Relaxed structures: SrScAgTe3

In SrScAgTe3, every Sr atom was replaced by Ca or Ba. Each began in the structure of SrScAgTe3, and the atoms and the lattice relaxed within its symmetry.

SrScAgTe3 (Cmcm), relaxed in PBEsol (GPAW):
{"group": "Cmcm", "cell": {"a": 4.273, "b": 14.28, "c": 10.94}, "sites": [["Ag", "4c", 0, 0.4669, 0.25], ["Sc", "4a", 0, 0, 0], ["Sr", "4c", 0, 0.2365, 0.75], ["Te", "4c", 0, 0.0862, 0.25], ["Te", "8f", 0, 0.3599, 0.0441]]}

CaScAgTe3 (Cmcm), relaxed in r2SCAN (VASP):
{"group": "Cmcm", "cell": {"a": 4.245, "b": 14.262, "c": 11.161}, "sites": [["Ag", "4c", 0, 0.4724, 0.25], ["Ca", "4c", 0, 0.2325, 0.75], ["Sc", "4a", 0, 0, 0], ["Te", "4c", 0, 0.0968, 0.25], ["Te", "8f", 0, 0.3594, 0.0522]]}

BaScAgTe3 (Cmcm), relaxed in PBEsol (GPAW):
{"group": "Cmcm", "cell": {"a": 4.367, "b": 14.633, "c": 11.007}, "sites": [["Ag", "4c", 0, 0.4652, 0.25], ["Ba", "4c", 0, 0.2412, 0.75], ["Sc", "4a", 0, 0, 0], ["Te", "4c", 0, 0.0774, 0.25], ["Te", "8f", 0, 0.3647, 0.0411]]}

CaScAgTe3 (Cmcm), held on the lattice of SrScAgTe3, relaxed in PBEsol (GPAW):
{"group": "Cmcm", "cell": {"a": 4.273, "b": 14.28, "c": 10.94}, "sites": [["Ag", "4c", 0, 0.4736, 0.25], ["Ca", "4c", 0, 0.2313, 0.75], ["Sc", "4a", 0, 0, 0], ["Te", "4c", 0, 0.0953, 0.25], ["Te", "8f", 0, 0.3593, 0.0503]]}

CaScAgTe3 (Cmcm), held on the lattice of SrScAgTe3, relaxed in r2SCAN (VASP):
{"group": "Cmcm", "cell": {"a": 4.349, "b": 14.554, "c": 11.178}, "sites": [["Ag", "4c", 0, 0.4763, 0.25], ["Ca", "4c", 0, 0.234, 0.75], ["Sc", "4a", 0, 0, 0], ["Te", "4c", 0, 0.096, 0.25], ["Te", "8f", 0, 0.3623, 0.0537]]}
